Relaxed structures from a DFT study of a free-standing (001) film of 6 cation layers cut from polar orthorhombic (Pca21) HfO2; polar axis c, 1×2 cell, with 2 × (OH⁻ added on the positive face and H⁺ added on the negative face), doped with 1 Al for Hf and 1 interstitial H per 52 Å² cell

They can include metastable forms, forms that only their symmetry keeps from distorting, and reference structures, such as a clean host or a free molecule. Many lattices were held, and may come from another functional. Learned potentials proposed many of the starting structures, and made any amorphous part.

A film (1 Al, 5 H, 23 Hf and 50 O atoms), relaxed in r2SCAN+rVV10:
79
Lattice="5.0147 0 0 0 10.4495 0 0 0 30.4" pbc="T T F"
H 1.481 1.861 7.017
O 2.1 1.228 7.411
H 3.409 4.704 7.413
O 2.647 4.085 7.46
O 4.606 5.919 8.09
O 0.547 8.542 8.164
O 0.242 3.152 8.306
O 4.319 0.544 8.707
Hf 3.475 2.391 8.708
Hf 1.141 4.842 8.758
Hf 1.132 10.347 8.795
Hf 3.994 7.626 8.904
O 2.317 6.444 9.743
O 2.722 9.094 9.764
O 2.125 1.279 10.009
O 2.639 3.81 9.994
O 0.37 4.573 10.686
O 4.652 7.14 10.687
O 0.429 9.742 10.738
O 4.459 2.05 10.817
Hf 3.659 0.199 11.118
Hf 3.578 5.301 11.213
Hf 1.461 7.993 11.157
Hf 1.271 2.734 11.3
O 2.291 6.535 12.389
O 2.783 9.138 12.372
O 2.265 1.284 12.476
O 2.688 3.93 12.487
O 4.609 0.585 13.104
O 4.587 5.808 13.092
O 0.462 8.401 13.094
O 0.399 3.215 13.192
Hf 3.658 2.35 13.714
Hf 1.317 5.013 13.744
Hf 3.711 7.615 13.688
Hf 1.341 10.202 13.684
O 2.305 6.432 14.937
O 2.743 9.029 14.949
O 2.288 1.175 14.972
O 2.728 3.8 14.966
O 4.619 1.888 15.603
O 0.404 4.523 15.623
O 4.647 7.115 15.556
O 0.395 9.729 15.577
Hf 3.673 0.113 16.217
Hf 1.36 2.722 16.208
Hf 3.653 5.349 16.204
Hf 1.355 7.966 16.206
O 2.315 1.322 17.481
O 2.718 3.928 17.461
O 2.286 6.545 17.463
O 2.729 9.162 17.508
O 4.644 0.603 18.114
O 0.39 3.217 18.077
O 4.596 5.847 18.068
O 0.392 8.443 18.076
Hf 3.699 2.369 18.721
Hf 1.295 5.006 18.68
Hf 3.685 7.619 18.766
Hf 1.354 10.216 18.765
O 2.713 3.836 19.904
O 2.314 1.231 19.983
O 2.216 6.416 19.957
O 2.688 8.999 20.081
O 0.261 4.433 20.605
O 4.673 7.063 20.571
O 0.381 9.57 20.562
O 4.707 1.824 20.687
Al 1.249 7.896 20.83
Hf 3.718 0.088 21.193
Hf 1.5 2.82 21.228
Hf 3.527 5.337 21.159
O 2.027 7.371 22.335
O 2.234 1.254 22.439
O 2.532 4.158 22.38
H 2.54 8.026 22.828
O 3.894 9.74 23.01
H 4.685 9.248 23.251
H 2.414 1.253 23.383

A film (1 Al, 5 H, 23 Hf and 50 O atoms), relaxed in r2SCAN+rVV10:
79
Lattice="5.0147 0 0 0 10.4495 0 0 0 30.4" pbc="T T F"
H 1.54 1.878 7.002
O 2.159 1.246 7.396
O 2.708 4.103 7.447
H 3.47 4.722 7.4
O 4.666 5.937 8.075
O 0.604 8.56 8.144
O 0.301 3.171 8.289
O 4.379 0.562 8.692
Hf 3.534 2.409 8.693
Hf 1.2 4.859 8.744
Hf 1.192 10.362 8.78
Hf 4.056 7.643 8.89
O 2.377 6.46 9.735
O 2.781 9.109 9.749
O 2.185 1.295 9.994
O 2.699 3.826 9.982
O 0.429 4.588 10.671
O 4.715 7.154 10.671
O 0.488 9.753 10.721
O 4.52 2.066 10.803
Hf 3.719 0.215 11.103
Hf 1.522 8.008 11.146
Hf 3.639 5.318 11.201
Hf 1.331 2.751 11.286
O 2.354 6.551 12.386
O 2.843 9.153 12.358
O 2.326 1.3 12.46
O 2.748 3.947 12.475
O 4.67 0.6 13.088
O 4.652 5.823 13.078
O 0.52 8.415 13.079
O 0.46 3.234 13.179
Hf 3.719 2.367 13.698
Hf 1.38 5.03 13.736
Hf 3.775 7.627 13.681
Hf 1.402 10.216 13.668
O 2.368 6.441 14.945
O 2.803 9.04 14.934
O 2.347 1.191 14.953
O 2.789 3.816 14.957
O 4.71 7.121 15.547
O 4.681 1.903 15.58
O 0.46 4.54 15.615
O 0.457 9.738 15.556
Hf 3.733 0.127 16.192
Hf 1.419 2.74 16.195
Hf 3.717 5.361 16.209
Hf 1.413 7.978 16.197
O 2.776 3.943 17.45
O 2.379 1.339 17.459
O 2.345 6.567 17.492
O 2.788 9.178 17.495
O 0.431 8.446 18.036
O 4.714 0.629 18.058
O 0.452 3.241 18.065
O 4.645 5.853 18.098
Hf 3.769 2.363 18.695
Hf 1.364 5.028 18.687
Hf 1.405 10.223 18.726
Hf 3.733 7.646 18.786
O 2.79 3.823 19.874
O 2.37 1.229 19.965
O 2.251 6.437 20.052
O 2.698 9.003 20.082
O 0.366 9.591 20.431
O 0.368 4.411 20.57
O 4.694 7.064 20.582
O 4.762 1.83 20.7
Al 1.229 7.972 20.851
Hf 3.642 5.267 21.09
Hf 3.75 0.065 21.202
Hf 1.569 2.791 21.205
O 2.613 4.175 22.347
O 2.28 1.269 22.448
O 1.766 7.859 22.51
O 3.996 9.58 22.906
H 3.268 8.956 23.096
H 1.081 8.072 23.153
H 2.418 1.249 23.398

A film (1 Al, 5 H, 23 Hf and 50 O atoms), relaxed in r2SCAN+rVV10:
79
Lattice="5.0147 0 0 0 10.4495 0 0 0 30.4" pbc="T T F"
H 1.533 1.872 7.003
O 2.156 1.237 7.388
O 2.708 4.091 7.438
H 3.47 4.709 7.39
O 4.668 5.924 8.066
O 0.607 8.546 8.138
O 0.302 3.158 8.281
O 4.379 0.549 8.678
Hf 3.535 2.396 8.683
Hf 1.202 4.846 8.736
Hf 1.193 10.351 8.77
Hf 4.055 7.63 8.88
O 2.377 6.448 9.72
O 2.782 9.097 9.738
O 2.186 1.282 9.987
O 2.7 3.812 9.972
O 0.432 4.574 10.665
O 4.714 7.141 10.662
O 0.488 9.743 10.71
O 4.522 2.052 10.792
Hf 3.719 0.203 11.095
Hf 1.521 7.996 11.132
Hf 3.64 5.303 11.189
Hf 1.332 2.736 11.279
O 2.842 9.141 12.346
O 2.353 6.537 12.366
O 2.327 1.287 12.454
O 2.75 3.931 12.464
O 4.671 0.588 13.082
O 4.65 5.808 13.069
O 0.519 8.403 13.066
O 0.462 3.214 13.177
Hf 3.719 2.352 13.695
Hf 1.383 5.016 13.722
Hf 3.769 7.616 13.662
Hf 1.403 10.202 13.659
O 2.351 1.172 14.948
O 2.794 3.807 14.942
O 2.365 6.434 14.918
O 2.796 9.026 14.918
O 4.704 7.115 15.528
O 4.673 1.886 15.597
O 0.471 4.527 15.605
O 0.45 9.727 15.552
Hf 3.729 0.098 16.2
Hf 1.421 2.72 16.18
Hf 3.73 5.364 16.188
Hf 1.402 7.967 16.187
O 2.804 3.922 17.421
O 2.35 6.554 17.432
O 2.369 1.296 17.454
O 2.763 9.128 17.454
O 0.472 3.222 18.038
O 4.709 0.603 18.111
O 4.672 5.869 18.09
O 0.415 8.45 18.092
Hf 3.772 2.375 18.627
Hf 1.395 5.034 18.641
Hf 3.67 7.63 18.802
Hf 1.43 10.161 18.753
O 2.806 3.774 19.856
O 2.391 6.306 19.913
O 2.958 9.214 19.949
O 2.344 1.294 19.959
O 0.408 4.442 20.528
O 0.527 9.774 20.645
O 4.76 1.913 20.684
O 4.603 7.086 20.791
Hf 3.653 5.244 21.044
Hf 3.723 0.218 21.113
Hf 1.568 2.836 21.172
Al 0.38 8.351 21.668
O 2.594 4.205 22.353
O 2.392 1.287 22.48
O 4.082 9.214 22.634
O 1.732 7.917 22.691
H 3.245 8.711 22.811
H 1.627 7.187 23.304
H 2.614 1.467 23.397

A film (1 Al, 5 H, 23 Hf and 50 O atoms), relaxed in r2SCAN+rVV10:
79
Lattice="5.0147 0 0 0 10.4495 0 0 0 30.6" pbc="T T F"
H 1.518 1.874 7.007
O 2.142 1.238 7.388
O 2.694 4.091 7.437
H 3.456 4.71 7.39
O 4.654 5.925 8.066
O 0.595 8.545 8.141
O 0.288 3.158 8.279
O 4.366 0.549 8.678
Hf 3.521 2.396 8.683
Hf 1.188 4.846 8.735
Hf 1.179 10.351 8.771
Hf 4.042 7.63 8.881
O 2.364 6.448 9.721
O 2.769 9.098 9.739
O 2.173 1.282 9.987
O 2.686 3.813 9.972
O 0.417 4.574 10.664
O 4.7 7.141 10.663
O 0.475 9.744 10.712
O 4.509 2.052 10.792
Hf 3.706 0.203 11.096
Hf 1.508 7.997 11.133
Hf 3.627 5.303 11.19
Hf 1.319 2.737 11.279
O 2.829 9.141 12.346
O 2.339 6.538 12.367
O 2.314 1.288 12.454
O 2.737 3.932 12.464
O 4.657 0.589 13.083
O 4.636 5.809 13.07
O 0.506 8.404 13.067
O 0.448 3.216 13.176
Hf 3.705 2.353 13.696
Hf 1.37 5.017 13.723
Hf 3.756 7.617 13.663
Hf 1.39 10.203 13.66
O 2.337 1.174 14.949
O 2.78 3.808 14.943
O 2.351 6.435 14.92
O 2.783 9.027 14.919
O 4.691 7.116 15.529
O 4.659 1.888 15.597
O 0.457 4.528 15.606
O 0.438 9.729 15.553
Hf 3.716 0.1 16.2
Hf 1.407 2.722 16.182
Hf 3.717 5.365 16.19
Hf 1.389 7.967 16.188
O 2.789 3.924 17.423
O 2.337 6.555 17.437
O 2.356 1.298 17.454
O 2.752 9.13 17.455
O 0.459 3.225 18.042
O 4.695 0.606 18.109
O 4.66 5.869 18.089
O 0.401 8.451 18.089
Hf 3.758 2.377 18.629
Hf 1.382 5.036 18.647
Hf 1.416 10.163 18.747
Hf 3.659 7.628 18.803
O 2.793 3.778 19.858
O 2.378 6.308 19.923
O 2.33 1.291 19.958
O 2.935 9.207 19.956
O 0.392 4.442 20.535
O 0.505 9.776 20.629
O 4.743 1.91 20.686
O 4.599 7.087 20.779
Hf 3.707 0.216 21.112
Hf 3.638 5.243 21.058
Hf 1.556 2.834 21.171
Al 0.379 8.35 21.651
O 2.593 4.174 22.356
O 2.377 1.278 22.483
O 4.083 9.201 22.634
O 1.721 7.928 22.699
H 3.239 8.699 22.779
H 2.623 1.499 23.384
H 1.489 7.668 23.593

A film (1 Al, 5 H, 23 Hf and 50 O atoms), relaxed in r2SCAN+rVV10:
79
Lattice="5.0147 0 0 0 10.4495 0 0 0 30.4" pbc="T T F"
H 1.571 1.886 7.006
O 2.192 1.253 7.397
O 2.743 4.109 7.448
H 3.505 4.728 7.4
O 4.702 5.943 8.076
O 0.643 8.564 8.15
O 0.336 3.176 8.291
O 4.414 0.566 8.687
Hf 3.569 2.413 8.693
Hf 1.235 4.865 8.745
Hf 1.227 10.369 8.781
Hf 4.09 7.648 8.891
O 2.412 6.466 9.733
O 2.817 9.116 9.752
O 2.22 1.3 9.996
O 2.734 3.831 9.982
O 0.463 4.593 10.672
O 4.749 7.16 10.674
O 0.522 9.761 10.722
O 4.555 2.069 10.801
Hf 3.753 0.22 11.106
Hf 1.556 8.015 11.146
Hf 3.673 5.323 11.201
Hf 1.365 2.756 11.287
O 2.386 6.557 12.38
O 2.876 9.16 12.362
O 2.359 1.306 12.464
O 2.782 3.952 12.476
O 4.704 0.606 13.09
O 4.683 5.829 13.079
O 0.554 8.422 13.082
O 0.491 3.238 13.178
Hf 3.752 2.371 13.702
Hf 1.411 5.034 13.734
Hf 3.806 7.635 13.679
Hf 1.435 10.223 13.672
O 2.4 6.45 14.931
O 2.836 9.048 14.94
O 2.381 1.196 14.96
O 2.821 3.82 14.957
O 4.742 7.13 15.545
O 4.714 1.907 15.586
O 0.496 4.544 15.616
O 0.488 9.748 15.564
Hf 3.765 0.134 16.204
Hf 1.453 2.742 16.198
Hf 3.746 5.367 16.199
Hf 1.445 7.985 16.196
O 2.411 1.344 17.469
O 2.809 3.948 17.452
O 2.378 6.568 17.46
O 2.822 9.183 17.504
O 4.741 0.629 18.086
O 0.48 3.238 18.066
O 4.681 5.867 18.075
O 0.475 8.456 18.054
Hf 3.793 2.378 18.714
Hf 1.387 5.027 18.67
Hf 1.439 10.233 18.747
Hf 3.768 7.646 18.765
O 2.802 3.843 19.888
O 2.403 1.24 19.974
O 2.294 6.441 19.968
O 2.756 9.006 20.093
O 0.445 9.594 20.495
O 0.36 4.443 20.58
O 4.741 7.08 20.581
O 4.793 1.843 20.702
Al 1.298 7.944 20.834
Hf 3.626 5.328 21.114
Hf 3.791 0.08 21.206
Hf 1.583 2.824 21.213
O 2.323 1.306 22.443
O 2.603 4.212 22.363
O 2.076 7.503 22.372
O 3.972 9.616 22.925
H 1.532 7.28 23.13
H 3.358 8.875 23.064
H 2.449 1.254 23.394

A film (1 Al, 5 H, 23 Hf and 50 O atoms), relaxed in r2SCAN+rVV10:
79
Lattice="5.0147 0 0 0 10.4495 0 0 0 30.4" pbc="T T F"
H 1.587 2.048 7.004
O 2.209 1.409 7.388
O 2.754 4.244 7.441
H 3.512 4.864 7.358
O 4.748 6.092 7.935
O 0.329 3.307 8.226
O 0.675 8.73 8.153
O 4.417 0.729 8.715
Hf 3.568 2.568 8.688
Hf 1.22 4.999 8.694
Hf 1.234 0.095 8.777
Hf 4.128 7.752 8.828
O 2.458 6.58 9.639
O 2.864 9.26 9.701
O 2.212 1.467 9.999
O 2.717 3.969 9.987
O 0.433 4.714 10.589
O 4.842 7.238 10.568
O 0.548 9.922 10.721
O 4.546 2.238 10.836
Hf 1.613 8.168 11.021
Hf 3.756 0.372 11.081
Hf 3.65 5.41 11.164
Hf 1.352 2.942 11.331
O 2.629 6.841 12.217
O 2.835 9.35 12.34
O 2.331 1.458 12.456
O 2.713 4.193 12.553
H 0.68 6.537 12.77
O 0.513 8.442 12.993
O 4.668 0.703 13.051
O 0.024 5.878 13.06
O 0.46 3.345 13.238
Hf 1.372 10.292 13.597
Hf 3.711 2.461 13.69
Hf 3.745 7.739 13.669
Al 1.351 4.789 14.012
O 2.286 6.309 14.743
O 2.301 1.173 14.938
O 2.728 9.022 14.912
O 2.669 3.78 14.975
O 0.37 9.711 15.439
O 4.61 1.899 15.545
O 4.601 7.093 15.484
O 0.386 4.524 15.643
Hf 1.323 7.906 16.081
Hf 3.685 0.109 16.154
Hf 1.328 2.691 16.207
Hf 3.615 5.356 16.16
O 2.307 1.302 17.439
O 2.269 6.548 17.375
O 2.716 3.917 17.451
O 2.739 9.155 17.532
O 0.341 8.403 17.822
O 4.686 0.675 17.932
O 0.358 3.213 18.088
O 4.564 5.901 18.09
Hf 1.277 5.023 18.617
Hf 1.292 10.161 18.634
Hf 3.654 2.339 18.675
Hf 3.693 7.665 18.804
O 2.259 1.152 19.934
O 2.608 3.748 19.884
O 2.195 6.331 19.902
O 4.869 9.392 19.945
O 2.385 9.024 20.278
O 4.664 1.678 20.662
O 0.155 4.335 20.665
O 4.504 6.95 20.676
Hf 3.682 0.018 21.213
Hf 1.411 2.723 21.17
Hf 3.365 5.215 21.168
Hf 0.88 8.125 21.365
O 2.23 1.07 22.449
O 2.44 3.946 22.404
O 2.168 6.834 22.458
O 4.812 9.354 22.476
H 2.311 1.207 23.396
H 2.038 6.556 23.368

A film (1 Al, 5 H, 23 Hf and 50 O atoms), relaxed in r2SCAN+rVV10:
79
Lattice="5.0147 0 0 0 10.4495 0 0 0 30.6" pbc="T T F"
H 1.378 1.884 6.992
O 1.961 1.334 7.531
H 3.22 4.879 7.52
O 2.456 4.261 7.576
O 0.207 8.833 8.061
O 4.503 6.074 8.179
O 0.047 3.308 8.479
Hf 3.244 2.59 8.784
Hf 0.974 4.989 8.942
Hf 0.961 10.442 8.929
Hf 3.88 7.767 9.02
O 4.188 0.821 9.068
O 2.519 9.199 9.756
O 2.205 6.582 9.875
O 1.966 1.444 10.145
O 2.57 3.961 10.143
O 4.584 7.208 10.761
O 0.206 9.714 10.773
O 0.278 4.668 10.863
Hf 3.532 0.353 11.175
Hf 1.392 8.036 11.283
O 4.367 2.179 11.379
Hf 3.51 5.465 11.435
Hf 1.233 2.885 11.514
O 2.523 9.367 12.347
O 2.208 1.402 12.647
O 2.184 6.648 12.576
O 2.664 4.051 12.667
H 4.5 9.155 12.988
O 0.113 8.436 13.215
O 4.619 0.485 13.312
O 4.576 5.891 13.28
O 0.457 3.328 13.445
Hf 3.747 2.36 13.77
Hf 1.448 10.263 13.861
Hf 1.336 5.114 13.962
Al 3.914 7.358 14.205
O 2.964 8.871 14.96
O 2.456 1.12 15.096
O 2.873 3.737 15.138
O 2.583 6.362 15.108
O 4.799 1.82 15.667
O 4.941 6.963 15.652
O 0.632 9.652 15.731
O 0.596 4.492 15.897
Hf 3.876 0.042 16.272
Hf 1.592 7.873 16.329
Hf 1.504 2.651 16.351
Hf 3.814 5.243 16.426
O 2.496 1.228 17.578
O 2.487 6.474 17.641
O 2.891 3.828 17.65
O 2.95 9.086 17.676
O 4.864 0.588 18.088
O 0.552 8.305 18.061
O 0.54 3.135 18.265
O 4.756 5.806 18.327
Hf 3.84 2.243 18.84
Hf 1.483 10.099 18.787
Hf 1.465 4.935 18.853
Hf 3.891 7.591 19.021
O 2.458 1.067 20.102
O 2.828 3.664 20.081
O 2.387 6.247 20.145
O 0.086 9.341 20.143
O 2.613 8.938 20.439
O 4.865 1.606 20.847
O 0.376 4.261 20.852
O 4.712 6.88 20.879
Hf 1.622 2.636 21.357
Hf 3.577 5.132 21.375
Hf 3.898 10.387 21.397
Hf 1.105 8.049 21.546
O 2.432 0.985 22.627
O 2.648 3.858 22.597
O 2.387 6.783 22.67
O 0.011 9.274 22.662
H 2.511 1.125 23.574
H 2.305 6.59 23.608

A film (1 Al, 5 H, 23 Hf and 50 O atoms), relaxed in r2SCAN+rVV10:
79
Lattice="5.0147 0 0 0 10.4495 0 0 0 30.4" pbc="T T F"
H 1.473 1.919 7.022
O 2.121 1.28 7.363
O 2.676 4.209 7.416
H 3.431 4.831 7.393
H 0.559 7.84 7.665
O 0.162 8.582 8.141
O 0.249 3.265 8.187
O 4.659 6.14 8.233
Hf 3.518 2.469 8.637
O 4.415 0.632 8.669
Hf 1.149 4.94 8.728
Hf 1.2 10.369 8.755
Al 3.886 7.562 9.113
O 2.76 9.017 9.57
O 2.384 6.514 9.672
O 2.168 1.296 9.927
O 2.671 3.85 9.934
O 0.431 4.619 10.648
O 4.503 2.107 10.746
O 4.625 7.231 10.718
O 0.519 9.79 10.657
Hf 3.732 0.231 11.026
Hf 1.467 7.995 11.096
Hf 1.324 2.772 11.245
Hf 3.639 5.354 11.151
O 2.317 6.553 12.331
O 2.832 9.177 12.264
O 2.335 1.32 12.387
O 2.744 3.967 12.428
O 4.679 0.623 12.99
O 4.636 5.821 13.031
O 0.532 8.439 13.04
O 0.465 3.247 13.132
Hf 3.712 2.391 13.634
Hf 3.774 7.639 13.587
Hf 1.41 10.243 13.597
Hf 1.374 5.047 13.691
O 2.355 1.212 14.887
O 2.785 3.833 14.918
O 2.388 6.452 14.869
O 2.83 9.059 14.874
O 4.732 7.12 15.432
O 4.687 1.92 15.484
O 0.476 9.775 15.473
O 0.465 4.564 15.593
Hf 3.75 0.148 16.122
Hf 1.403 2.757 16.142
Hf 1.413 7.982 16.098
Hf 3.714 5.406 16.164
O 2.377 1.359 17.391
O 2.778 3.967 17.417
O 2.359 6.605 17.407
O 2.81 9.209 17.516
O 0.407 8.446 17.832
O 4.748 0.72 17.911
O 0.423 3.269 18.032
O 4.65 5.941 18.069
Hf 3.726 2.387 18.634
Hf 1.357 5.065 18.615
Hf 1.36 10.221 18.611
Hf 3.757 7.708 18.798
O 2.338 1.201 19.904
O 2.697 3.793 19.861
O 2.274 6.371 19.912
O 4.963 9.456 19.942
O 2.474 9.068 20.257
O 4.744 1.731 20.643
O 0.245 4.382 20.628
O 4.59 6.998 20.659
Hf 1.495 2.766 21.146
Hf 3.766 0.068 21.195
Hf 3.453 5.259 21.156
Hf 0.964 8.178 21.35
O 2.304 1.118 22.425
O 2.524 3.988 22.382
O 2.254 6.893 22.45
O 4.889 9.401 22.464
H 2.388 1.263 23.371
H 2.157 6.663 23.378

A film (1 Al, 5 H, 23 Hf and 50 O atoms), relaxed in r2SCAN+rVV10:
79
Lattice="5.0147 0 0 0 10.4495 0 0 0 30.4" pbc="T T F"
H 1.482 1.811 6.982
H 3.426 4.706 7.273
O 2.111 1.21 7.406
O 2.65 4.139 7.412
H 0.182 6.971 7.654
O 4.724 6.199 8.055
O 0.192 3.32 8.224
O 0.252 8.538 8.363
O 4.404 0.636 8.711
Hf 3.49 2.403 8.68
Hf 1.222 4.89 8.768
Hf 1.146 10.264 8.789
Al 3.918 7.668 9.199
O 2.453 6.504 9.656
O 2.791 9.053 9.713
O 2.14 1.289 9.97
O 2.656 3.843 9.956
O 0.412 4.616 10.641
O 4.469 2.104 10.793
O 4.645 7.168 10.751
O 0.506 9.809 10.769
Hf 3.693 0.222 11.087
Hf 1.449 8.004 11.126
Hf 3.626 5.339 11.215
Hf 1.296 2.743 11.276
O 2.81 9.16 12.338
O 2.297 1.308 12.438
O 2.289 6.543 12.353
O 2.705 3.95 12.462
O 4.635 0.614 13.063
O 4.602 5.805 13.076
O 0.501 8.415 13.085
O 0.424 3.24 13.161
Hf 3.739 7.632 13.639
Hf 1.37 10.225 13.641
Hf 3.677 2.379 13.682
Hf 1.343 5.031 13.731
O 2.313 1.199 14.935
O 2.352 6.439 14.906
O 2.792 9.045 14.929
O 2.746 3.822 14.958
O 4.646 1.913 15.536
O 4.695 7.106 15.48
O 0.437 9.759 15.52
O 0.429 4.55 15.631
Hf 1.376 7.968 16.145
Hf 3.712 0.136 16.167
Hf 1.366 2.743 16.188
Hf 3.678 5.392 16.206
O 2.339 1.345 17.438
O 2.324 6.589 17.448
O 2.742 3.953 17.459
O 2.775 9.195 17.563
O 0.373 8.431 17.879
O 4.711 0.706 17.957
O 0.387 3.256 18.076
O 4.614 5.926 18.111
Hf 3.69 2.373 18.678
Hf 1.322 5.051 18.658
Hf 1.324 10.208 18.657
Hf 3.721 7.694 18.842
O 2.302 1.187 19.949
O 2.661 3.78 19.905
O 2.24 6.357 19.953
O 4.926 9.444 19.987
O 2.437 9.055 20.303
O 4.706 1.719 20.687
O 0.209 4.37 20.672
O 4.555 6.985 20.703
Hf 3.729 0.055 21.24
Hf 1.458 2.753 21.189
Hf 3.417 5.246 21.199
Hf 0.927 8.166 21.395
O 2.486 3.976 22.426
O 2.266 1.105 22.469
O 2.217 6.88 22.492
O 4.85 9.388 22.51
H 2.348 1.249 23.416
H 2.114 6.642 23.418
